Relaxed surfaces of ZnNbTaO6 (C2/m)

Miller indices refer to the conventional cell with roughly a = 6.7 Å, b = 6.6 Å, c = 9.2 Å, beta = 90.1°. A slab's termination, or an adsorbate's site, needn't be the most stable one. Unless it was free, the lattice is the bulk crystal's, which may come from another functional.

A (010) slab (6 Nb, 36 O, 6 Ta and 6 Zn atoms), relaxed in RPBE:
54
Lattice="6.9504 0 0 -0.0483 9.3022 0 0 0 24.4895" pbc="T T F"
O 0.026 1.793 7.395
O 6.877 7.509 7.395
Zn 0 0 7.62
O -0.024 4.651 7.623
O 2.244 0.016 8.562
O 2.139 3.019 8.639
O 4.761 2.953 8.649
O 2.141 6.349 8.649
O 4.763 6.284 8.639
O 4.658 9.286 8.562
Ta 6.739 3.073 8.746
Ta 0.163 6.23 8.746
Zn 3.451 4.651 8.868
Nb 3.269 1.563 8.969
Nb 3.633 7.74 8.969
O -0.024 4.651 10.154
O -0.001 1.879 10.32
O 6.903 7.424 10.32
O 3.39 1.574 10.837
O 3.512 7.728 10.837
O 3.451 4.651 10.965
O 1.284 0.009 12.245
Zn 3.475 0 12.245
Nb 6.884 1.556 12.245
O 5.346 2.89 12.245
O 1.491 2.975 12.245
Ta 3.403 3.135 12.245
Zn -0.024 4.651 12.245
Ta 3.5 6.168 12.245
O 5.411 6.327 12.245
O 1.556 6.412 12.245
Nb 0.018 7.747 12.245
O 5.618 9.293 12.245
O 3.451 4.651 13.525
O 3.39 1.574 13.652
O 3.512 7.728 13.652
O -0.001 1.879 14.169
O 6.903 7.424 14.169
O -0.024 4.651 14.336
Nb 3.269 1.563 15.52
Nb 3.633 7.74 15.52
Zn 3.451 4.651 15.621
Ta 6.739 3.073 15.743
Ta 0.163 6.23 15.743
O 4.761 2.953 15.841
O 2.141 6.349 15.841
O 2.244 0.016 15.927
O 2.139 3.019 15.85
O 4.763 6.284 15.85
O 4.658 9.286 15.927
Zn 0 0 16.87
O -0.024 4.651 16.867
O 0.026 1.793 17.094
O 6.877 7.509 17.094

A (010) slab with H added as an adsorbate (1 H, 6 Nb, 36 O, 6 Ta and 6 Zn atoms, net moment 0.8 μB), relaxed in RPBE with the first 36 atoms held:
55
Lattice="6.9504 0 0 -0.0483 9.3022 0 0 0 24.4895" pbc="T T F"
O 0.026 1.793 6.145
O 6.877 7.509 6.145
Zn 0 0 6.37
O -0.024 4.651 6.373
O 2.244 0.016 7.312
O 4.658 9.286 7.312
O 2.139 3.019 7.389
O 4.761 2.953 7.399
O 2.141 6.349 7.399
O 4.763 6.284 7.389
Ta 6.739 3.073 7.496
Ta 0.163 6.23 7.496
Zn 3.451 4.651 7.618
Nb 3.269 1.563 7.719
Nb 3.633 7.74 7.719
O -0.024 4.651 8.904
O -0.001 1.879 9.07
O 6.903 7.424 9.07
O 3.39 1.574 9.587
O 3.512 7.728 9.587
O 3.451 4.651 9.715
O 1.284 0.009 10.995
Zn 3.475 0 10.995
Nb 6.884 1.556 10.995
O 5.346 2.89 10.995
O 1.491 2.975 10.995
Ta 3.403 3.135 10.995
Zn -0.024 4.651 10.995
Ta 3.5 6.168 10.995
O 5.411 6.327 10.995
O 1.556 6.412 10.995
Nb 0.018 7.747 10.995
O 5.618 9.293 10.995
O 3.451 4.651 12.275
O 3.39 1.574 12.402
O 3.512 7.728 12.402
O 0.003 1.815 12.96
O -0.023 7.489 12.96
O 6.72 4.651 13.355
Zn 4.549 4.647 14.003
Nb 3.474 1.471 14.292
Nb 3.481 7.823 14.291
Ta 0.141 2.896 14.544
Ta 0.138 6.404 14.539
O 2.073 2.801 14.605
O 4.875 2.851 14.612
O 4.861 6.437 14.638
O 2.065 6.492 14.574
O 4.795 0.003 14.866
O 2.245 9.287 14.871
O 0.076 4.65 15.782
Zn 6.572 9.299 15.815
O 6.902 1.807 16.043
O 6.896 7.496 16.038
H 0.175 4.65 16.745

A (010) slab with H added as an adsorbate (1 H, 6 Nb, 36 O, 6 Ta and 6 Zn atoms, net moment 1 μB), relaxed in RPBE with the first 36 atoms held:
55
Lattice="6.9504 0 0 -0.0483 9.3022 0 0 0 24.4895" pbc="T T F"
O 0.026 1.793 6.145
O 6.877 7.509 6.145
Zn 0 0 6.37
O -0.024 4.651 6.373
O 2.244 0.016 7.312
O 4.658 9.286 7.312
O 2.139 3.019 7.389
O 4.761 2.953 7.399
O 2.141 6.349 7.399
O 4.763 6.284 7.389
Ta 6.739 3.073 7.496
Ta 0.163 6.23 7.496
Zn 3.451 4.651 7.618
Nb 3.269 1.563 7.719
Nb 3.633 7.74 7.719
O -0.024 4.651 8.904
O -0.001 1.879 9.07
O 6.903 7.424 9.07
O 3.39 1.574 9.587
O 3.512 7.728 9.587
O 3.451 4.651 9.715
O 1.284 0.009 10.995
Zn 3.475 0 10.995
Nb 6.884 1.556 10.995
O 5.346 2.89 10.995
O 1.491 2.975 10.995
Ta 3.403 3.135 10.995
Zn -0.024 4.651 10.995
Ta 3.5 6.168 10.995
O 5.411 6.327 10.995
O 1.556 6.412 10.995
Nb 0.018 7.747 10.995
O 5.618 9.293 10.995
O 3.451 4.651 12.275
O 3.39 1.574 12.402
O 3.512 7.728 12.402
O -0.01 1.855 12.939
O 0.002 7.476 12.958
O 6.882 4.679 13.051
Nb 3.441 1.461 14.283
Ta 6.803 6.093 14.341
Nb 3.409 7.805 14.276
Zn 3.251 4.608 14.41
O 2.111 2.906 14.602
O 4.814 2.89 14.61
Ta 6.877 2.929 14.604
O 2.098 6.318 14.609
O 4.861 6.349 14.592
O 4.724 9.255 14.835
O 2.18 9.242 14.87
O 0.023 4.585 15.596
Zn 6.614 9.21 15.553
O 0.006 1.692 15.964
O -0.002 7.41 16.068
H 0.873 7.319 16.478

A (010) slab (6 Nb, 36 O, 6 Ta and 6 Zn atoms), relaxed in RPBE with the first 36 atoms held:
54
Lattice="6.9504 0 0 -0.0483 9.3022 0 0 0 24.4895" pbc="T T F"
O 0.026 1.793 6.145
O 6.877 7.509 6.145
Zn 0 0 6.37
O -0.024 4.651 6.373
O 2.244 0.016 7.312
O 4.658 9.286 7.312
O 2.139 3.019 7.389
O 4.761 2.953 7.399
O 2.141 6.349 7.399
O 4.763 6.284 7.389
Ta 6.739 3.073 7.496
Ta 0.163 6.23 7.496
Zn 3.451 4.651 7.618
Nb 3.269 1.563 7.719
Nb 3.633 7.74 7.719
O -0.024 4.651 8.904
O -0.001 1.879 9.07
O 6.903 7.424 9.07
O 3.39 1.574 9.587
O 3.512 7.728 9.587
O 3.451 4.651 9.715
O 1.284 0.009 10.995
Zn 3.475 0 10.995
Nb 6.884 1.556 10.995
O 5.346 2.89 10.995
O 1.491 2.975 10.995
Ta 3.403 3.135 10.995
Zn -0.024 4.651 10.995
Ta 3.5 6.168 10.995
O 5.411 6.327 10.995
O 1.556 6.412 10.995
Nb 0.018 7.747 10.995
O 5.618 9.293 10.995
O 3.451 4.651 12.275
O 3.39 1.574 12.402
O 3.512 7.728 12.402
O -0.003 1.878 12.918
O 6.901 7.423 12.919
O 6.916 4.653 13.087
Nb 3.247 1.554 14.269
Nb 3.595 7.725 14.269
Zn 3.465 4.637 14.369
Ta 6.735 3.068 14.495
Ta 0.143 6.231 14.498
O 2.237 0.001 14.605
O 4.758 2.948 14.583
O 2.132 3.019 14.605
O 2.134 6.349 14.601
O 4.759 6.286 14.593
O 4.639 9.273 14.75
O 6.924 4.649 15.619
Zn 6.651 9.3 15.626
O 0.008 1.782 15.841
O 6.861 7.509 15.845
